Relaxed structures from a DFT study of these cases:
- a 2-atom Pt cluster on Ru(0001), with a quarter layer of O in hcp hollows (2×2)
- a single Pt adatom on Ru(0001), with a quarter layer of O in hcp hollows (2×2)
- a 3-atom Pt cluster on Ru(0001), with a quarter layer of O in hcp hollows (2×2)
- a 4-atom Pt cluster on Ru(0001), with a quarter layer of O in hcp hollows (2×2)
- a 5-atom Pt cluster on Ru(0001), with a quarter layer of O in hcp hollows (2×2)
- a 6-atom Pt cluster on Ru(0001), with a quarter layer of O in hcp hollows (2×2)

They can include metastable forms and reference structures, such as a clean host or a free molecule. Learned potentials proposed many of the starting structures, and made any amorphous part.

A slab (O4PtRu64), relaxed in r2SCAN+rVV10 with the first 32 atoms held:
69
Lattice="10.788 0 0 -5.394 9.3427 0 0 0 26" pbc="T T F"
Ru -0.004 1.56 2
Ru 2.693 1.56 2
Ru 5.39 1.56 2
Ru 8.087 1.56 2
Ru -1.353 3.896 2
Ru 1.344 3.896 2
Ru 4.041 3.896 2
Ru 6.738 3.896 2
Ru -2.701 6.231 2
Ru -0.004 6.231 2
Ru 2.693 6.231 2
Ru 5.39 6.231 2
Ru -4.05 8.567 2
Ru -1.353 8.567 2
Ru 1.344 8.567 2
Ru 4.041 8.567 2
Ru 1.344 0.781 4.126
Ru 4.041 0.781 4.126
Ru 6.738 0.781 4.126
Ru 9.435 0.781 4.126
Ru -0.004 3.117 4.126
Ru 2.693 3.117 4.126
Ru 5.39 3.117 4.126
Ru 8.087 3.117 4.126
Ru -1.353 5.453 4.126
Ru 1.344 5.453 4.126
Ru 4.041 5.453 4.126
Ru 6.738 5.453 4.126
Ru -2.701 7.788 4.126
Ru -0.004 7.788 4.126
Ru 2.693 7.788 4.126
Ru 5.39 7.788 4.126
Ru -0.007 1.562 6.212
Ru 5.387 1.551 6.214
Ru -2.695 6.238 6.214
Ru 2.681 6.238 6.214
Ru 2.691 1.534 6.276
Ru 8.086 1.534 6.276
Ru -1.331 3.909 6.276
Ru 1.321 3.909 6.275
Ru 4.062 3.909 6.268
Ru 6.716 3.909 6.267
Ru -0.006 6.202 6.269
Ru 5.388 6.207 6.268
Ru -4.029 8.582 6.276
Ru -1.379 8.582 6.268
Ru 1.369 8.583 6.268
Ru 4.018 8.581 6.275
Ru 2.689 3.115 8.282
Ru 8.09 3.115 8.282
Ru -0.004 7.788 8.267
Ru 5.389 7.793 8.282
Ru 1.422 0.737 8.369
Ru 3.957 0.734 8.364
Ru 6.817 0.736 8.364
Ru 9.353 0.735 8.37
Ru -0.006 3.212 8.37
Ru 5.388 3.192 8.381
Ru -1.274 5.407 8.364
Ru 1.26 5.406 8.364
Ru 4.101 5.418 8.38
Ru 6.673 5.417 8.381
Ru -2.703 7.885 8.364
Ru 2.691 7.885 8.364
O 5.386 1.5 9.502
O -0.007 1.562 9.503
O -2.651 6.264 9.502
O 2.637 6.263 9.501
Pt 5.386 4.676 10.467

A slab (O4PtRu64), relaxed in RPBE with the first 32 atoms held:
69
Lattice="10.788 0 0 -5.394 9.3427 0 0 0 26" pbc="T T F"
Ru -0.004 1.56 2
Ru 2.693 1.56 2
Ru 5.39 1.56 2
Ru 8.087 1.56 2
Ru -1.353 3.896 2
Ru 1.344 3.896 2
Ru 4.041 3.896 2
Ru 6.738 3.896 2
Ru -2.701 6.231 2
Ru -0.004 6.231 2
Ru 2.693 6.231 2
Ru 5.39 6.231 2
Ru -4.05 8.567 2
Ru -1.353 8.567 2
Ru 1.344 8.567 2
Ru 4.041 8.567 2
Ru 1.344 0.781 4.126
Ru 4.041 0.781 4.126
Ru 6.738 0.781 4.126
Ru 9.435 0.781 4.126
Ru -0.004 3.117 4.126
Ru 2.693 3.117 4.126
Ru 5.39 3.117 4.126
Ru 8.087 3.117 4.126
Ru -1.353 5.453 4.126
Ru 1.344 5.453 4.126
Ru 4.041 5.453 4.126
Ru 6.738 5.453 4.126
Ru -2.701 7.788 4.126
Ru -0.004 7.788 4.126
Ru 2.693 7.788 4.126
Ru 5.39 7.788 4.126
Ru 2.692 1.539 6.327
Ru 8.088 1.539 6.327
Ru -0.004 1.56 6.252
Ru 5.39 1.553 6.257
Ru -1.334 3.905 6.327
Ru 1.326 3.905 6.327
Ru 4.061 3.906 6.326
Ru 6.72 3.906 6.326
Ru -2.695 6.234 6.257
Ru -0.004 6.205 6.318
Ru 2.687 6.234 6.257
Ru 5.39 6.209 6.326
Ru -4.032 8.578 6.327
Ru -1.374 8.579 6.318
Ru 1.367 8.579 6.318
Ru 4.024 8.578 6.327
Ru 2.689 3.114 8.376
Ru 8.092 3.114 8.376
Ru -0.004 7.788 8.356
Ru 5.39 7.793 8.376
Ru 1.416 0.74 8.467
Ru 3.967 0.737 8.459
Ru 6.813 0.737 8.459
Ru 9.364 0.74 8.467
Ru -0.004 3.199 8.467
Ru 5.39 3.176 8.493
Ru -1.277 5.41 8.459
Ru 1.269 5.41 8.459
Ru 4.093 5.423 8.493
Ru 6.687 5.423 8.493
Ru -2.7 7.875 8.459
Ru 2.692 7.875 8.459
O 5.39 1.483 9.654
O -0.004 1.56 9.659
O -2.635 6.269 9.654
O 2.627 6.269 9.654
Pt 5.39 4.674 10.616

A slab (O4PtRu64), relaxed in PBEsol with the first 32 atoms held:
69
Lattice="10.788 0 0 -5.394 9.3427 0 0 0 26" pbc="T T F"
Ru -0.004 1.56 2
Ru 2.693 1.56 2
Ru 5.39 1.56 2
Ru 8.087 1.56 2
Ru -1.353 3.896 2
Ru 1.344 3.896 2
Ru 4.041 3.896 2
Ru 6.738 3.896 2
Ru -2.701 6.231 2
Ru -0.004 6.231 2
Ru 2.693 6.231 2
Ru 5.39 6.231 2
Ru -4.05 8.567 2
Ru -1.353 8.567 2
Ru 1.344 8.567 2
Ru 4.041 8.567 2
Ru 1.344 0.781 4.126
Ru 4.041 0.781 4.126
Ru 6.738 0.781 4.126
Ru 9.435 0.781 4.126
Ru -0.004 3.117 4.126
Ru 2.693 3.117 4.126
Ru 5.39 3.117 4.126
Ru 8.087 3.117 4.126
Ru -1.353 5.453 4.126
Ru 1.344 5.453 4.126
Ru 4.041 5.453 4.126
Ru 6.738 5.453 4.126
Ru -2.701 7.788 4.126
Ru -0.004 7.788 4.126
Ru 2.693 7.788 4.126
Ru 5.39 7.788 4.126
Ru 5.39 1.55 6.211
Ru -0.004 1.56 6.208
Ru -2.693 6.236 6.211
Ru 2.685 6.236 6.211
Ru 2.693 1.536 6.266
Ru 8.088 1.536 6.266
Ru -1.332 3.907 6.266
Ru 1.324 3.907 6.266
Ru 4.062 3.906 6.259
Ru 6.719 3.907 6.259
Ru -0.004 6.204 6.259
Ru 5.39 6.208 6.259
Ru -4.029 8.579 6.266
Ru -1.376 8.58 6.259
Ru 1.368 8.58 6.259
Ru 4.022 8.579 6.266
Ru 3.964 0.736 8.348
Ru 6.816 0.736 8.348
Ru 2.689 3.114 8.272
Ru 8.091 3.114 8.272
Ru -1.275 5.408 8.348
Ru 1.267 5.408 8.348
Ru -0.004 7.788 8.257
Ru 5.39 7.792 8.272
Ru -2.701 7.878 8.348
Ru 2.693 7.878 8.348
Ru 1.42 0.738 8.353
Ru 9.36 0.737 8.353
Ru -0.004 3.204 8.353
Ru 5.39 3.184 8.368
Ru 4.1 5.419 8.367
Ru 6.68 5.418 8.368
O 5.39 1.496 9.483
O -0.004 1.56 9.485
O -2.646 6.263 9.483
O 2.638 6.263 9.483
Pt 5.39 4.674 10.442

A slab (O4Pt2Ru64), relaxed in r2SCAN+rVV10 with the first 32 atoms held:
70
Lattice="10.788 0 0 -5.394 9.3427 0 0 0 26" pbc="T T F"
Ru -0.004 1.56 2
Ru 2.693 1.56 2
Ru 5.39 1.56 2
Ru 8.087 1.56 2
Ru -1.353 3.896 2
Ru 1.344 3.896 2
Ru 4.041 3.896 2
Ru 6.738 3.896 2
Ru -2.701 6.231 2
Ru -0.004 6.231 2
Ru 2.693 6.231 2
Ru 5.39 6.231 2
Ru -4.05 8.567 2
Ru -1.353 8.567 2
Ru 1.344 8.567 2
Ru 4.041 8.567 2
Ru 1.344 0.781 4.126
Ru 4.041 0.781 4.126
Ru 6.738 0.781 4.126
Ru 9.435 0.781 4.126
Ru -0.004 3.117 4.126
Ru 2.693 3.117 4.126
Ru 5.39 3.117 4.126
Ru 8.087 3.117 4.126
Ru -1.353 5.453 4.126
Ru 1.344 5.453 4.126
Ru 4.041 5.453 4.126
Ru 6.738 5.453 4.126
Ru -2.701 7.788 4.126
Ru -0.004 7.788 4.126
Ru 2.693 7.788 4.126
Ru 5.39 7.788 4.126
Ru -0.01 1.559 6.228
Ru 5.386 1.56 6.21
Ru -2.696 6.237 6.232
Ru 2.689 6.232 6.21
Ru 2.699 1.53 6.273
Ru 8.08 1.537 6.255
Ru -1.342 3.908 6.27
Ru 1.321 3.918 6.271
Ru 4.056 3.905 6.274
Ru 6.719 3.913 6.269
Ru -0.002 6.208 6.276
Ru 5.393 6.206 6.269
Ru -4.035 8.573 6.27
Ru -1.371 8.582 6.275
Ru 1.36 8.578 6.255
Ru 4.019 8.574 6.254
Ru 6.817 0.734 8.341
Ru 9.314 0.712 8.33
Ru 2.707 3.127 8.333
Ru 8.095 3.114 8.269
Ru -0.002 7.79 8.276
Ru 5.392 7.796 8.269
Ru 2.69 7.886 8.341
Ru 1.376 0.726 8.397
Ru 3.998 0.736 8.395
Ru -0.038 3.179 8.396
Ru 5.4 3.224 8.365
Ru -1.28 5.422 8.373
Ru 1.282 5.44 8.394
Ru 4.135 5.412 8.364
Ru 6.66 5.409 8.37
Ru -2.693 7.873 8.373
O -0.159 1.474 9.493
O 5.477 1.581 9.499
O -2.71 6.229 9.506
O 2.752 6.302 9.498
Pt 2.655 1.589 10.435
Pt 1.347 3.852 10.436

A slab (O4Pt2Ru64, net moment 0.6 μB), relaxed in r2SCAN+rVV10 with the first 32 atoms held:
70
Lattice="10.788 0 0 -5.394 9.3427 0 0 0 26" pbc="T T F"
Ru -0.004 1.56 2
Ru 2.693 1.56 2
Ru 5.39 1.56 2
Ru 8.087 1.56 2
Ru -1.353 3.896 2
Ru 1.344 3.896 2
Ru 4.041 3.896 2
Ru 6.738 3.896 2
Ru -2.701 6.231 2
Ru -0.004 6.231 2
Ru 2.693 6.231 2
Ru 5.39 6.231 2
Ru -4.05 8.567 2
Ru -1.353 8.567 2
Ru 1.344 8.567 2
Ru 4.041 8.567 2
Ru 1.344 0.781 4.126
Ru 4.041 0.781 4.126
Ru 6.738 0.781 4.126
Ru 9.435 0.781 4.126
Ru -0.004 3.117 4.126
Ru 2.693 3.117 4.126
Ru 5.39 3.117 4.126
Ru 8.087 3.117 4.126
Ru -1.353 5.453 4.126
Ru 1.344 5.453 4.126
Ru 4.041 5.453 4.126
Ru 6.738 5.453 4.126
Ru -2.701 7.788 4.126
Ru -0.004 7.788 4.126
Ru 2.693 7.788 4.126
Ru 5.39 7.788 4.126
Ru -0.006 1.561 6.214
Ru 5.39 1.566 6.224
Ru -2.707 6.228 6.224
Ru 2.698 6.228 6.223
Ru 2.687 1.537 6.263
Ru 8.088 1.535 6.27
Ru -1.33 3.907 6.27
Ru 1.322 3.909 6.273
Ru 4.065 3.907 6.273
Ru 6.716 3.909 6.284
Ru 0.004 6.209 6.274
Ru 5.391 6.205 6.273
Ru -4.033 8.583 6.263
Ru -1.374 8.579 6.26
Ru 1.367 8.571 6.274
Ru 4.019 8.58 6.273
Ru 3.945 0.724 8.346
Ru 2.707 3.116 8.273
Ru 8.131 3.092 8.329
Ru -0.006 7.789 8.27
Ru 5.398 7.777 8.273
Ru -2.7 7.9 8.346
Ru 1.414 0.741 8.357
Ru 6.813 0.711 8.367
Ru 9.355 0.733 8.369
Ru -0.003 3.21 8.369
Ru 5.353 3.155 8.413
Ru -1.254 5.423 8.367
Ru 1.275 5.397 8.369
Ru 4.113 5.411 8.365
Ru 6.687 5.466 8.414
Ru 2.706 7.876 8.369
O 5.341 1.44 9.5
O -0.008 1.562 9.496
O 2.695 6.23 9.497
O -2.622 6.333 9.5
Pt 6.914 3.794 10.338
Pt 7.2 3.628 12.631

A slab (O4Pt2Ru64), relaxed in r2SCAN+rVV10 with the first 32 atoms held:
70
Lattice="10.788 0 0 -5.394 9.3427 0 0 0 26" pbc="T T F"
Ru -0.004 1.56 2
Ru 2.693 1.56 2
Ru 5.39 1.56 2
Ru 8.087 1.56 2
Ru -1.353 3.896 2
Ru 1.344 3.896 2
Ru 4.041 3.896 2
Ru 6.738 3.896 2
Ru -2.701 6.231 2
Ru -0.004 6.231 2
Ru 2.693 6.231 2
Ru 5.39 6.231 2
Ru -4.05 8.567 2
Ru -1.353 8.567 2
Ru 1.344 8.567 2
Ru 4.041 8.567 2
Ru 1.344 0.781 4.126
Ru 4.041 0.781 4.126
Ru 6.738 0.781 4.126
Ru 9.435 0.781 4.126
Ru -0.004 3.117 4.126
Ru 2.693 3.117 4.126
Ru 5.39 3.117 4.126
Ru 8.087 3.117 4.126
Ru -1.353 5.453 4.126
Ru 1.344 5.453 4.126
Ru 4.041 5.453 4.126
Ru 6.738 5.453 4.126
Ru -2.701 7.788 4.126
Ru -0.004 7.788 4.126
Ru 2.693 7.788 4.126
Ru 5.39 7.788 4.126
Ru 0.004 1.557 6.212
Ru 5.389 1.557 6.228
Ru -1.329 3.869 6.237
Ru 6.723 3.901 6.241
Ru 0.02 6.227 6.246
Ru 2.7 6.226 6.224
Ru 5.38 6.223 6.247
Ru -4.048 8.577 6.236
Ru -1.369 8.573 6.245
Ru 2.686 1.533 6.264
Ru 8.088 1.534 6.275
Ru 1.325 3.907 6.263
Ru 4.059 3.911 6.266
Ru -2.711 6.244 6.258
Ru 1.351 8.564 6.287
Ru 4.024 8.571 6.285
Ru 2.703 3.118 8.27
Ru 8.088 3.135 8.291
Ru -1.23 5.353 8.287
Ru 5.45 7.763 8.277
Ru 1.428 0.739 8.354
Ru 6.822 0.726 8.383
Ru 9.357 0.722 8.369
Ru 3.968 0.785 8.35
Ru 0.006 3.189 8.354
Ru 5.389 3.2 8.378
Ru 1.281 5.397 8.357
Ru 4.119 5.413 8.363
Ru 6.659 5.412 8.355
Ru -0.093 7.742 8.354
Ru -2.687 7.914 8.416
Ru 2.687 7.874 8.373
O 5.39 1.548 9.508
O 0.007 1.55 9.482
O 2.696 6.224 9.49
O -1.407 7.79 9.964
Pt -2.5 6.093 10.317
Pt 7.009 3.939 10.465

A slab (O4Pt2Ru64), relaxed in RPBE with the first 32 atoms held:
70
Lattice="10.788 0 0 -5.394 9.3427 0 0 0 26" pbc="T T F"
Ru -0.004 1.56 2
Ru 2.693 1.56 2
Ru 5.39 1.56 2
Ru 8.087 1.56 2
Ru -1.353 3.896 2
Ru 1.344 3.896 2
Ru 4.041 3.896 2
Ru 6.738 3.896 2
Ru -2.701 6.231 2
Ru -0.004 6.231 2
Ru 2.693 6.231 2
Ru 5.39 6.231 2
Ru -4.05 8.567 2
Ru -1.353 8.567 2
Ru 1.344 8.567 2
Ru 4.041 8.567 2
Ru 1.344 0.781 4.126
Ru 4.041 0.781 4.126
Ru 6.738 0.781 4.126
Ru 9.435 0.781 4.126
Ru -0.004 3.117 4.126
Ru 2.693 3.117 4.126
Ru 5.39 3.117 4.126
Ru 8.087 3.117 4.126
Ru -1.353 5.453 4.126
Ru 1.344 5.453 4.126
Ru 4.041 5.453 4.126
Ru 6.738 5.453 4.126
Ru -2.701 7.788 4.126
Ru -0.004 7.788 4.126
Ru 2.693 7.788 4.126
Ru 5.39 7.788 4.126
Ru 5.388 1.558 6.25
Ru 2.699 1.537 6.333
Ru 8.082 1.542 6.301
Ru -0.004 1.559 6.271
Ru -1.34 3.904 6.325
Ru 1.328 3.911 6.333
Ru 4.052 3.901 6.329
Ru 6.721 3.91 6.321
Ru -2.693 6.235 6.271
Ru 0 6.21 6.33
Ru 2.691 6.23 6.25
Ru 5.394 6.208 6.321
Ru -4.035 8.573 6.326
Ru -1.369 8.581 6.33
Ru 1.357 8.574 6.301
Ru 4.024 8.571 6.301
Ru 6.814 0.736 8.43
Ru 9.322 0.715 8.415
Ru 2.703 3.122 8.442
Ru 8.093 3.115 8.357
Ru 0 7.79 8.366
Ru 5.391 7.794 8.358
Ru 2.692 7.875 8.431
Ru 1.374 0.725 8.509
Ru 4.007 0.739 8.503
Ru -0.038 3.17 8.509
Ru 5.402 3.212 8.459
Ru -1.287 5.425 8.473
Ru 1.291 5.443 8.503
Ru 4.13 5.414 8.459
Ru 6.672 5.414 8.467
Ru -2.692 7.858 8.473
O -0.178 1.459 9.64
O 5.497 1.578 9.647
O 2.763 6.314 9.648
O -2.711 6.225 9.664
Pt 2.659 1.565 10.604
Pt 1.332 3.863 10.604

A slab (O4Pt2Ru64), relaxed in PBEsol with the first 32 atoms held:
70
Lattice="10.788 0 0 -5.394 9.3427 0 0 0 26" pbc="T T F"
Ru -0.004 1.56 2
Ru 2.693 1.56 2
Ru 5.39 1.56 2
Ru 8.087 1.56 2
Ru -1.353 3.896 2
Ru 1.344 3.896 2
Ru 4.041 3.896 2
Ru 6.738 3.896 2
Ru -2.701 6.231 2
Ru -0.004 6.231 2
Ru 2.693 6.231 2
Ru 5.39 6.231 2
Ru -4.05 8.567 2
Ru -1.353 8.567 2
Ru 1.344 8.567 2
Ru 4.041 8.567 2
Ru 1.344 0.781 4.126
Ru 4.041 0.781 4.126
Ru 6.738 0.781 4.126
Ru 9.435 0.781 4.126
Ru -0.004 3.117 4.126
Ru 2.693 3.117 4.126
Ru 5.39 3.117 4.126
Ru 8.087 3.117 4.126
Ru -1.353 5.453 4.126
Ru 1.344 5.453 4.126
Ru 4.041 5.453 4.126
Ru 6.738 5.453 4.126
Ru -2.701 7.788 4.126
Ru -0.004 7.788 4.126
Ru 2.693 7.788 4.126
Ru 5.39 7.788 4.126
Ru 8.082 1.538 6.246
Ru -0.008 1.557 6.223
Ru 5.389 1.558 6.206
Ru -2.694 6.235 6.225
Ru 2.692 6.231 6.207
Ru 1.36 8.575 6.246
Ru 4.021 8.572 6.246
Ru 2.7 1.53 6.263
Ru -1.342 3.905 6.263
Ru 1.323 3.916 6.263
Ru 4.057 3.904 6.263
Ru 6.72 3.911 6.26
Ru -0.001 6.209 6.267
Ru 5.394 6.207 6.261
Ru -4.036 8.57 6.263
Ru -1.37 8.579 6.267
Ru 6.816 0.733 8.327
Ru 9.319 0.714 8.316
Ru 2.71 3.126 8.318
Ru 8.094 3.113 8.259
Ru 5.401 3.216 8.349
Ru 4.133 5.411 8.349
Ru -0.001 7.79 8.265
Ru 5.39 7.795 8.259
Ru 2.691 7.878 8.327
Ru 1.376 0.723 8.383
Ru 4.003 0.734 8.38
Ru -0.038 3.172 8.383
Ru -1.284 5.422 8.36
Ru 1.285 5.442 8.38
Ru 6.666 5.411 8.354
Ru -2.693 7.862 8.36
O -0.152 1.474 9.476
O 5.476 1.578 9.48
O -2.709 6.226 9.49
O 2.753 6.295 9.481
Pt 2.657 1.596 10.409
Pt 1.359 3.846 10.409

A slab (O4Pt2Ru64, net moment 0.6 μB), relaxed in RPBE with the first 32 atoms held:
70
Lattice="10.788 0 0 -5.394 9.3427 0 0 0 26" pbc="T T F"
Ru -0.004 1.56 2
Ru 2.693 1.56 2
Ru 5.39 1.56 2
Ru 8.087 1.56 2
Ru -1.353 3.896 2
Ru 1.344 3.896 2
Ru 4.041 3.896 2
Ru 6.738 3.896 2
Ru -2.701 6.231 2
Ru -0.004 6.231 2
Ru 2.693 6.231 2
Ru 5.39 6.231 2
Ru -4.05 8.567 2
Ru -1.353 8.567 2
Ru 1.344 8.567 2
Ru 4.041 8.567 2
Ru 1.344 0.781 4.126
Ru 4.041 0.781 4.126
Ru 6.738 0.781 4.126
Ru 9.435 0.781 4.126
Ru -0.004 3.117 4.126
Ru 2.693 3.117 4.126
Ru 5.39 3.117 4.126
Ru 8.087 3.117 4.126
Ru -1.353 5.453 4.126
Ru 1.344 5.453 4.126
Ru 4.041 5.453 4.126
Ru 6.738 5.453 4.126
Ru -2.701 7.788 4.126
Ru -0.004 7.788 4.126
Ru 2.693 7.788 4.126
Ru 5.39 7.788 4.126
Ru 2.688 1.541 6.313
Ru 8.088 1.542 6.326
Ru -0.006 1.561 6.255
Ru 5.391 1.567 6.265
Ru -1.337 3.903 6.326
Ru 1.326 3.907 6.326
Ru 4.064 3.905 6.326
Ru 6.722 3.905 6.343
Ru -2.707 6.227 6.266
Ru 0.002 6.21 6.326
Ru 2.698 6.228 6.263
Ru 5.393 6.207 6.327
Ru -4.036 8.58 6.313
Ru -1.371 8.577 6.311
Ru 1.366 8.572 6.326
Ru 4.022 8.577 6.326
Ru 3.953 0.728 8.44
Ru 2.707 3.114 8.364
Ru 8.114 3.101 8.438
Ru -0.004 7.788 8.359
Ru 5.399 7.778 8.364
Ru -2.699 7.891 8.44
Ru 1.407 0.745 8.453
Ru 6.805 0.716 8.464
Ru 9.364 0.74 8.466
Ru -0.004 3.2 8.466
Ru 5.363 3.157 8.528
Ru -1.263 5.428 8.464
Ru 1.283 5.403 8.467
Ru 4.102 5.418 8.464
Ru 6.691 5.456 8.529
Ru 2.705 7.867 8.467
O -0.004 1.56 9.648
O 5.334 1.432 9.651
O 2.692 6.232 9.655
O -2.618 6.343 9.651
Pt 6.91 3.796 10.533
Pt 7.166 3.647 12.884

A slab (O4Pt2Ru64, net moment 0.2 μB), relaxed in PBEsol with the first 32 atoms held:
70
Lattice="10.788 0 0 -5.394 9.3427 0 0 0 26" pbc="T T F"
Ru -0.004 1.56 2
Ru 2.693 1.56 2
Ru 5.39 1.56 2
Ru 8.087 1.56 2
Ru -1.353 3.896 2
Ru 1.344 3.896 2
Ru 4.041 3.896 2
Ru 6.738 3.896 2
Ru -2.701 6.231 2
Ru -0.004 6.231 2
Ru 2.693 6.231 2
Ru 5.39 6.231 2
Ru -4.05 8.567 2
Ru -1.353 8.567 2
Ru 1.344 8.567 2
Ru 4.041 8.567 2
Ru 1.344 0.781 4.126
Ru 4.041 0.781 4.126
Ru 6.738 0.781 4.126
Ru 9.435 0.781 4.126
Ru -0.004 3.117 4.126
Ru 2.693 3.117 4.126
Ru 5.39 3.117 4.126
Ru 8.087 3.117 4.126
Ru -1.353 5.453 4.126
Ru 1.344 5.453 4.126
Ru 4.041 5.453 4.126
Ru 6.738 5.453 4.126
Ru -2.701 7.788 4.126
Ru -0.004 7.788 4.126
Ru 2.693 7.788 4.126
Ru 5.39 7.788 4.126
Ru -0.007 1.561 6.209
Ru 5.39 1.567 6.219
Ru -2.707 6.228 6.22
Ru 2.697 6.229 6.217
Ru 2.687 1.539 6.254
Ru 8.088 1.538 6.262
Ru -1.333 3.905 6.262
Ru 1.324 3.908 6.263
Ru 4.063 3.907 6.264
Ru 6.719 3.907 6.275
Ru 0.002 6.21 6.264
Ru 5.391 6.207 6.264
Ru -4.034 8.582 6.254
Ru -1.373 8.578 6.252
Ru 1.366 8.571 6.264
Ru 4.02 8.579 6.264
Ru 1.41 0.743 8.342
Ru 3.949 0.727 8.332
Ru 2.706 3.115 8.262
Ru 8.13 3.092 8.324
Ru -0.007 7.79 8.259
Ru 5.398 7.777 8.262
Ru -2.7 7.895 8.332
Ru 6.808 0.715 8.352
Ru 9.359 0.736 8.352
Ru -0.004 3.206 8.352
Ru 5.351 3.154 8.4
Ru -1.261 5.426 8.352
Ru 1.277 5.4 8.353
Ru 4.104 5.416 8.351
Ru 6.687 5.467 8.4
Ru 2.705 7.873 8.353
O 5.343 1.446 9.484
O -0.008 1.562 9.477
O 2.691 6.232 9.48
O -2.626 6.328 9.484
Pt 6.909 3.797 10.325
Pt 7.127 3.671 12.624

A slab (O4Pt3Ru64), relaxed in r2SCAN+rVV10 with the first 32 atoms held:
71
Lattice="10.788 0 0 -5.394 9.3427 0 0 0 26" pbc="T T F"
Ru -0.004 1.56 2
Ru 2.693 1.56 2
Ru 5.39 1.56 2
Ru 8.087 1.56 2
Ru -1.353 3.896 2
Ru 1.344 3.896 2
Ru 4.041 3.896 2
Ru 6.738 3.896 2
Ru -2.701 6.231 2
Ru -0.004 6.231 2
Ru 2.693 6.231 2
Ru 5.39 6.231 2
Ru -4.05 8.567 2
Ru -1.353 8.567 2
Ru 1.344 8.567 2
Ru 4.041 8.567 2
Ru 1.344 0.781 4.126
Ru 4.041 0.781 4.126
Ru 6.738 0.781 4.126
Ru 9.435 0.781 4.126
Ru -0.004 3.117 4.126
Ru 2.693 3.117 4.126
Ru 5.39 3.117 4.126
Ru 8.087 3.117 4.126
Ru -1.353 5.453 4.126
Ru 1.344 5.453 4.126
Ru 4.041 5.453 4.126
Ru 6.738 5.453 4.126
Ru -2.701 7.788 4.126
Ru -0.004 7.788 4.126
Ru 2.693 7.788 4.126
Ru 5.39 7.788 4.126
Ru -0.001 1.563 6.214
Ru 5.393 1.566 6.229
Ru -2.704 6.23 6.21
Ru 2.691 6.234 6.232
Ru 2.695 1.535 6.259
Ru 8.085 1.536 6.268
Ru -1.344 3.905 6.256
Ru 1.326 3.906 6.251
Ru 4.054 3.905 6.272
Ru 6.726 3.91 6.287
Ru -0.013 6.21 6.255
Ru 5.392 6.201 6.273
Ru -4.031 8.575 6.26
Ru -1.368 8.577 6.263
Ru 1.345 8.574 6.272
Ru 4.03 8.585 6.268
Ru 1.452 0.729 8.344
Ru 2.695 3.125 8.266
Ru 8.091 3.103 8.313
Ru 0.001 3.23 8.338
Ru -1.279 5.401 8.345
Ru 1.221 5.394 8.326
Ru 0.003 7.79 8.273
Ru 5.41 7.793 8.318
Ru 3.95 0.734 8.35
Ru 6.77 0.754 8.399
Ru 9.41 0.786 8.385
Ru 5.394 3.216 8.382
Ru 4.082 5.409 8.415
Ru 6.69 5.416 8.396
Ru 2.668 7.844 8.389
Ru -2.691 7.884 8.356
O 0.141 1.643 9.481
O 5.278 1.577 9.509
O 2.536 6.149 9.491
O -2.621 6.248 9.509
Pt 8.061 1.394 10.488
Pt 5.31 6.339 10.472
Pt 4.027 8.549 10.47

A slab (O4Pt3Ru64), relaxed in r2SCAN+rVV10 with the first 32 atoms held:
71
Lattice="10.788 0 0 -5.394 9.3427 0 0 0 26" pbc="T T F"
Ru -0.004 1.56 2
Ru 2.693 1.56 2
Ru 5.39 1.56 2
Ru 8.087 1.56 2
Ru -1.353 3.896 2
Ru 1.344 3.896 2
Ru 4.041 3.896 2
Ru 6.738 3.896 2
Ru -2.701 6.231 2
Ru -0.004 6.231 2
Ru 2.693 6.231 2
Ru 5.39 6.231 2
Ru -4.05 8.567 2
Ru -1.353 8.567 2
Ru 1.344 8.567 2
Ru 4.041 8.567 2
Ru 1.344 0.781 4.126
Ru 4.041 0.781 4.126
Ru 6.738 0.781 4.126
Ru 9.435 0.781 4.126
Ru -0.004 3.117 4.126
Ru 2.693 3.117 4.126
Ru 5.39 3.117 4.126
Ru 8.087 3.117 4.126
Ru -1.353 5.453 4.126
Ru 1.344 5.453 4.126
Ru 4.041 5.453 4.126
Ru 6.738 5.453 4.126
Ru -2.701 7.788 4.126
Ru -0.004 7.788 4.126
Ru 2.693 7.788 4.126
Ru 5.39 7.788 4.126
Ru -0.004 1.566 6.207
Ru 5.401 1.564 6.208
Ru -2.701 6.212 6.219
Ru 2.684 6.228 6.217
Ru -1.376 8.583 6.249
Ru 2.688 1.535 6.274
Ru 8.087 1.538 6.271
Ru -1.33 3.911 6.28
Ru 1.316 3.912 6.276
Ru 4.058 3.905 6.265
Ru 6.712 3.904 6.259
Ru -0.002 6.199 6.283
Ru 5.384 6.21 6.265
Ru -4.04 8.591 6.271
Ru 1.37 8.591 6.262
Ru 4.026 8.585 6.275
Ru 2.681 3.128 8.284
Ru 8.09 3.131 8.272
Ru 6.626 5.393 8.338
Ru 0.001 7.819 8.281
Ru 5.388 7.789 8.279
Ru 1.425 0.749 8.417
Ru 3.975 0.745 8.383
Ru 6.829 0.737 8.361
Ru 9.361 0.746 8.369
Ru 0 3.194 8.373
Ru 5.384 3.2 8.352
Ru -1.304 5.406 8.423
Ru 1.31 5.409 8.432
Ru 4.124 5.402 8.352
Ru -2.732 7.865 8.364
Ru 2.706 7.887 8.37
O -0.045 1.582 9.526
O 5.452 1.591 9.494
O -2.824 6.165 9.484
O 2.792 6.246 9.522
Pt -0.094 6.582 10.384
Pt -2.479 9.195 10.493
Pt -1.162 7.922 12.131
